Relaxed structures from a DFT study of a Ga dangling bond (backed by three N) near the interface of SiO2 on the polar faces of Al0.25Ga0.75N

They can include metastable forms and reference structures, such as a clean host or a free molecule. Learned potentials proposed many of the starting structures, and made any amorphous part.

A reaction's end (Al20Ga59H7N75O73Si33, charge +1), relaxed in HSE06:
267
Lattice="11.4786 0 0 -0.4415 11.4701 0 0.8757 -0.6175 24.9292" pbc="T T T"
N 8.493 7.173 0.493
N 2.301 8.83 0.461
N 4.622 11.056 0.603
N 9.401 4.152 0.7
N 3.292 5.709 0.736
N 0.161 6.439 0.723
N 5.42 7.925 0.701
N 6.237 4.886 0.761
N 1.881 0.407 0.887
N 10.37 1.129 0.946
N 7.221 1.898 0.885
N 1.033 3.388 0.868
N 10.755 9.556 0.856
N 7.781 10.313 0.859
N 4.13 2.689 0.971
Ga 10.291 7.706 1.234
Ga 4.092 9.293 1.221
Ga 3.745 0.841 1.32
Ga 11.152 4.693 1.348
Ga 8.026 5.404 1.251
Ga 1.92 7.027 1.274
Ga 7.217 8.504 1.308
Al 1.052 10.057 1.285
Ga 6.792 0.077 1.355
Ga 9.009 2.388 1.411
Ga 2.785 3.968 1.438
Al 5.016 6.167 1.384
Al 9.485 10.849 1.439
Al 0.59 1.649 1.467
Ga 5.906 3.165 1.511
N 8.031 5.448 3.247
N 10.27 7.717 3.218
N 4.104 9.224 3.229
N 1.099 9.978 3.208
N 6.771 0.084 3.311
N 3.725 0.853 3.3
N 0.624 1.642 3.334
N 11.166 4.688 3.298
N 5.002 6.215 3.289
N 1.969 7.01 3.268
N 7.156 8.48 3.261
N 9.441 10.79 3.315
N 8.969 2.403 3.359
N 5.905 3.202 3.427
N 2.804 3.995 3.377
Ga 1.948 0.322 3.871
Ga 10.318 1.119 3.921
Ga 4.118 2.652 3.95
Ga 1.026 3.434 3.948
Ga 9.385 4.208 3.92
Al 6.317 4.974 3.918
Al 3.258 5.748 3.912
Ga 0.16 6.481 3.87
Ga 8.509 7.22 3.89
Al 5.42 7.987 3.861
Al 2.382 8.757 3.881
Ga 10.779 9.497 3.856
Ga 7.657 10.269 3.91
Ga 4.572 11.016 3.916
Ga 7.206 1.868 3.966
N 1.935 0.336 5.825
N 6.322 4.972 5.82
N 3.228 5.754 5.827
N 8.518 7.246 5.849
N 5.412 8.026 5.779
N 2.4 8.738 5.815
N 10.77 9.51 5.81
N 10.312 1.109 5.862
N 7.186 1.837 5.907
N 4.108 2.649 5.903
N 0.99 3.442 5.89
N 9.433 4.213 5.873
N 0.179 6.453 5.853
N 7.618 10.306 5.874
N 4.594 11.006 5.889
Ga 8.977 2.395 6.443
Ga 2.775 3.956 6.45
Al 11.172 4.699 6.435
Al 1.917 6.986 6.41
Ga 10.296 7.745 6.45
Al 4.139 9.252 6.442
Ga 1.049 10.029 6.443
Ga 9.425 10.776 6.436
Al 6.762 0.084 6.475
Ga 3.695 0.834 6.467
Ga 0.608 1.612 6.451
Ga 5.897 3.187 6.477
Ga 8.076 5.466 6.507
Ga 5.014 6.25 6.484
Ga 7.171 8.507 6.487
N 11.166 4.67 8.327
N 1.918 6.968 8.326
N 6.757 0.106 8.377
N 3.668 0.88 8.435
N 0.637 1.567 8.406
N 8.972 2.382 8.368
N 5.863 3.229 8.444
N 2.8 3.919 8.419
N 10.269 7.772 8.404
N 4.175 9.227 8.364
N 1.058 10.092 8.415
N 9.432 10.761 8.378
N 8.028 5.446 8.467
N 5.061 6.249 8.493
N 7.127 8.481 8.46
Al 4.126 2.662 8.905
Ga 0.102 6.464 8.923
Ga 2.376 8.771 8.903
Al 1.948 0.362 9.027
Ga 10.294 1.091 8.956
Ga 7.206 1.906 9.008
Ga 0.986 3.378 8.972
Ga 9.399 4.162 8.999
Ga 3.276 5.717 8.971
Ga 7.654 10.279 8.989
Ga 4.562 11.034 9.009
Al 6.319 4.953 9.128
Ga 8.506 7.243 9.095
Al 5.422 8.01 9.144
Ga 10.77 9.537 9.067
N 4.09 2.713 10.776
N 2.356 8.687 10.843
N 10.291 1.111 10.862
N 9.428 4.099 10.913
N 0.142 6.48 10.852
N 7.688 10.291 10.91
N 1.984 0.383 10.985
N 7.249 1.915 10.961
N 0.971 3.3 10.963
N 3.196 5.731 11.012
N 8.526 7.248 11.041
N 4.531 11.017 11.007
N 6.313 4.932 11.101
N 5.334 8.071 11.149
N 10.822 9.58 11.075
Al 1.855 6.965 11.151
Ga 2.728 3.912 11.274
Ga 6.795 0.11 11.506
Ga 3.789 0.967 11.472
Al 0.531 1.512 11.534
Al 9.019 2.364 11.541
Ga 11.167 4.683 11.509
Ga 9.422 10.828 11.54
Ga 5.844 3.085 11.586
Ga 1.17 10.043 11.57
Ga 8.171 5.412 11.654
Ga 10.319 7.745 11.732
Ga 7.214 8.55 11.682
Al 3.934 9.33 11.655
Ga 4.99 6.222 11.809
O 5.049 2.044 13.026
O 2.675 9.737 13.098
O 11.718 0.959 13.16
O 9.326 2.145 13.23
H 2.127 4.043 13.214
H 10.558 7.824 13.248
O 6.936 -0.028 13.278
H 2.801 3.683 13.289
O 11.46 5.089 13.254
O 8.781 5.274 13.345
O 7.5 8.947 13.446
O 4.908 5.957 13.622
O 9.076 11.055 13.709
Si 10.301 1.09 13.943
Si 7.483 10.44 14.032
Si 10.148 5.228 14.187
Si 5.213 2.308 14.64
O 3.308 7.709 14.608
Si 3.007 9.285 14.681
O 6.41 3.419 14.765
O 4.38 10.075 14.908
Si 4.121 6.352 14.979
O 3.729 2.801 15.085
O 10.202 3.989 15.211
O 10.15 6.534 15.175
O 2.946 5.255 15.282
O 10.646 1.451 15.475
O 5.566 1.042 15.555
O 6.904 10.519 15.55
O 1.178 3.22 15.718
O 1.888 9.531 15.814
Si 2.694 3.765 15.877
O 7.789 5.584 15.862
Si 5.356 10.944 15.859
Si 11.083 2.934 16.022
Si 7.153 4.079 16.061
O 5.044 6.564 16.327
Si 8.985 6.654 16.278
O 8.671 8.248 16.503
O 10.935 9.65 16.649
O 8.162 3.011 16.727
O 5.951 4.273 17.13
Si 0.979 9.386 17.169
Si 9.488 9.379 17.348
O 4.877 10.596 17.349
O 3.027 3.765 17.424
O 10.632 3.037 17.579
O 8.617 10.723 17.621
Si 5.605 5.76 17.663
O 9.485 6.155 17.732
O 1.089 7.93 17.917
Si 9.075 2.953 18.077
O 1.45 10.534 18.23
O 6.94 6.278 18.469
O 4.415 5.627 18.735
Si 3.155 4.608 18.781
O 9.886 8.899 18.844
Si 5.376 -0.455 18.913
O 8.874 1.572 18.859
Si 8.445 5.769 18.915
Si 8.48 0.019 18.952
O 1.848 5.538 18.968
O 4.51 0.902 19.133
O 8.586 4.156 19.058
O 6.91 -0.096 19.163
Si 1.392 7.06 19.28
Si 1.695 -0.378 19.756
O 3.401 3.433 19.843
O 4.448 9.73 19.789
O 2.114 1.169 19.961
O 2.617 7.803 20.019
Si 3.593 1.85 20.096
Si 9.966 9.831 20.178
O 11.199 10.862 20.165
O 8.918 6.488 20.272
O 11.586 6.876 20.269
O 8.671 10.773 20.259
Si 3.272 9.101 20.721
O 2.144 10.253 20.806
Si 10.194 7.117 21.051
O 10.058 8.71 21.316
O 4.333 1.883 21.524
O 5.798 -0.25 22.105
O 3.64 8.659 22.245
Si 5.247 1.157 22.613
O 10.092 6.457 22.558
O 5.361 4.203 23.24
O 6.146 8.633 23.183
O 11.478 4.285 23.304
O 1.567 7.305 23.263
O 6.433 1.943 23.394
O 10.211 1.918 23.399
O 8.783 4.103 23.406
O 2.762 4.694 23.364
O 7.398 6.254 23.41
O 1.555 0.87 23.53
Ga 6.026 10.371 23.536
O 8.209 -0.567 23.597
O 4.674 6.613 23.563
O 8.735 8.327 23.577
Si 2.71 8.372 23.561
Ga 7.02 3.717 23.735
Ga 1.202 5.566 23.693
Si 8.955 6.741 23.679
O 2.019 9.855 23.699
O 10.341 10.343 23.652
O 4.136 0.643 23.757
Si 10.213 3.461 23.81
Ga 11.285 0.588 23.89
Si 4.21 5.075 23.861
Si 6.15 7.23 23.853
Si 8.868 9.849 24.018
Si 2.725 -0.063 24.057
H 8.056 1.252 24.79
H 1.938 2.751 24.774
H 11.576 9.04 24.766
H 5.102 2.11 24.888
